Relaxed point defects in GaMn3Co4 (Im-3m)

Each is one defect in a periodic cell, named by the atoms that it adds and removes. Nearby atoms may have rearranged, and its site needn't be the most stable one. Unless it was free, the lattice is the bulk crystal's, which may come from another functional.

One Mn vacancy (Co32Ga8Mn23, net moment 103.7 μB), relaxed in r2SCAN:
63
Lattice="5.6799 5.6799 -5.6799 5.6799 5.6799 5.6799 5.6799 -5.6799 5.6799" pbc="T T T"
Mn 5.681 5.646 -2.843
Mn 8.513 5.682 -2.841
Co 1.419 1.419 -1.416
Co 9.937 1.427 -1.408
Co 7.1 4.262 -1.416
Co 9.957 7.081 -1.401
Co 9.943 9.943 -1.416
Ga 0.004 -0.001 0.002
Mn 2.841 0.002 0
Ga 5.684 -0.002 0.001
Mn 2.841 2.833 -0.003
Mn 5.673 2.834 -0.01
Mn 11.346 2.846 0.006
Mn 8.522 2.854 0.003
Mn 8.497 5.681 -0.001
Ga 11.352 5.656 0.024
Co 1.421 -1.419 1.421
Co 4.257 -1.418 1.422
Co 4.263 1.416 1.417
Co 7.114 1.433 1.426
Co 12.759 1.446 1.447
Co 12.772 4.238 1.441
Co 7.054 4.259 1.42
Co 7.1 7.095 1.418
Co 9.955 7.124 1.391
Co 12.764 7.082 1.411
Co 9.937 9.937 1.418
Co 9.957 1.428 1.475
Mn 5.679 -2.843 2.846
Ga 8.514 -2.841 2.843
Mn 5.691 0.007 2.825
Mn 8.511 -0.018 2.839
Ga 2.883 2.834 2.846
Mn 5.669 2.836 2.843
Ga 8.515 2.907 2.773
Co 11.361 2.853 2.827
Mn 8.522 5.676 2.826
Mn 11.346 5.673 2.834
Mn 14.201 5.683 2.847
Mn 11.359 8.513 2.843
Ga 14.194 8.517 2.841
Co 4.275 -1.391 4.235
Co 9.946 1.476 4.204
Co 12.739 1.453 4.227
Co 12.759 4.232 4.233
Co 7.114 4.253 4.247
Co 7.085 -1.411 4.278
Co 9.935 -1.421 4.258
Co 7.113 1.426 4.254
Co 9.957 4.205 4.251
Co 9.937 7.088 4.253
Co 12.779 7.096 4.261
Mn 8.531 0.004 5.676
Ga 11.345 0.005 5.674
Mn 8.511 2.84 5.698
Mn 11.361 2.843 5.714
Mn 14.193 2.841 5.678
Mn 5.691 2.855 5.673
Mn 14.201 5.68 5.678
Co 9.938 -1.418 7.097
Co 9.935 1.421 7.101
Co 12.781 4.259 7.099
Mn 11.353 0.01 8.525

One Co vacancy (Co31Ga8Mn24, net moment 102.1 μB), relaxed in r2SCAN:
63
Lattice="5.6799 5.6799 -5.6799 5.6799 5.6799 5.6799 5.6799 -5.6799 5.6799" pbc="T T T"
Co 4.274 4.274 -4.27
Mn 5.679 2.838 -2.836
Mn 5.68 5.68 -2.825
Co 4.256 1.42 -1.416
Co 7.099 1.42 -1.42
Co 4.26 4.26 -1.42
Co 7.1 4.263 -1.424
Co 7.123 7.123 -1.395
Ga 0.016 0.016 0.016
Mn 2.855 0 0
Mn 2.84 2.84 -0.015
Mn 5.682 2.841 -0.004
Mn 8.518 2.844 -0.001
Ga 5.678 5.678 0.005
Mn 8.52 5.676 0.002
Mn 8.528 8.528 0.015
Co 4.256 -1.416 1.42
Co 7.099 -1.42 1.42
Co 4.285 1.443 1.443
Co 7.1 1.42 1.42
Co 9.915 1.397 1.397
Co 4.246 4.246 1.43
Co 7.1 4.26 1.419
Co 9.943 4.256 1.42
Co 7.1 7.1 1.42
Co 9.94 7.099 1.42
Mn 5.679 -2.836 2.838
Mn 2.84 -0.015 2.84
Mn 5.682 -0.004 2.841
Mn 8.518 -0.001 2.844
Ga 2.824 2.824 2.824
Mn 5.695 2.848 2.848
Ga 8.515 2.842 2.842
Mn 11.344 2.84 2.84
Mn 5.672 5.672 2.825
Mn 8.524 5.679 2.838
Mn 11.356 5.682 2.841
Ga 8.522 8.522 2.835
Co 4.246 1.43 4.246
Co 12.79 4.246 4.246
Co 7.077 7.077 4.235
Co 4.274 -4.27 4.274
Co 4.26 -1.42 4.26
Co 7.1 -1.424 4.263
Co 7.1 1.419 4.26
Co 9.943 1.42 4.256
Co 4.26 4.26 4.26
Co 7.09 4.274 4.274
Co 9.94 4.26 4.26
Mn 5.68 -2.825 5.68
Ga 5.678 0.005 5.678
Mn 8.52 0.002 5.676
Mn 5.672 2.825 5.672
Mn 8.524 2.838 5.679
Mn 11.356 2.841 5.682
Ga 11.365 5.678 5.678
Mn 14.185 5.672 5.672
Co 7.123 -1.395 7.123
Co 7.1 1.42 7.1
Co 9.94 1.42 7.099
Co 7.077 4.235 7.077
Mn 8.528 0.015 8.528
Ga 8.522 2.835 8.522

One Ga vacancy (Co32Ga7Mn24, net moment 104.7 μB), relaxed in r2SCAN:
63
Lattice="5.6799 5.6799 -5.6799 5.6799 5.6799 5.6799 5.6799 -5.6799 5.6799" pbc="T T T"
Co 4.291 4.291 -4.291
Mn 5.676 2.842 -2.843
Mn 5.702 5.702 -2.848
Co 4.252 1.421 -1.418
Co 7.095 1.421 -1.422
Co 4.262 4.262 -1.427
Co 7.101 4.262 -1.428
Co 7.129 7.129 -1.397
Co 0.035 0.035 0.035
Mn 2.832 0.022 0.022
Mn 2.831 2.831 -0.016
Mn 5.679 2.843 -0.007
Mn 8.522 2.837 -0.003
Ga 5.679 5.679 -0.007
Mn 8.523 5.672 -0.001
Mn 8.534 8.534 0.016
Co 4.252 -1.418 1.421
Co 7.095 -1.422 1.421
Co 4.282 1.45 1.45
Co 7.093 1.42 1.42
Co 9.947 1.377 1.377
Co 4.248 4.248 1.429
Co 7.101 4.258 1.415
Co 9.941 4.252 1.421
Co 7.1 7.1 1.413
Co 9.938 7.095 1.421
Mn 5.676 -2.843 2.842
Mn 2.831 -0.016 2.831
Mn 5.679 -0.007 2.843
Mn 8.522 -0.003 2.837
Ga 2.842 2.842 2.842
Ga 8.513 2.838 2.838
Mn 11.344 2.831 2.831
Mn 5.679 5.679 2.803
Mn 8.517 5.676 2.842
Mn 11.352 5.679 2.843
Ga 8.518 8.518 2.833
Mn 5.696 2.855 2.855
Co 4.248 1.429 4.248
Co 12.788 4.248 4.248
Co 4.291 -4.291 4.291
Co 4.262 -1.427 4.262
Co 7.101 -1.428 4.262
Co 7.101 1.415 4.258
Co 9.941 1.421 4.252
Co 4.304 4.304 4.304
Co 7.069 4.291 4.291
Co 9.932 4.262 4.262
Co 7.057 7.057 4.267
Mn 5.702 -2.848 5.702
Ga 5.679 -0.007 5.679
Mn 8.523 -0.001 5.672
Mn 5.679 2.803 5.679
Mn 8.517 2.842 5.676
Mn 11.352 2.843 5.679
Ga 11.352 5.679 5.679
Mn 14.163 5.679 5.679
Co 7.129 -1.397 7.129
Co 7.1 1.413 7.1
Co 9.938 1.421 7.095
Co 7.057 4.267 7.057
Mn 8.534 0.016 8.534
Ga 8.518 2.833 8.518
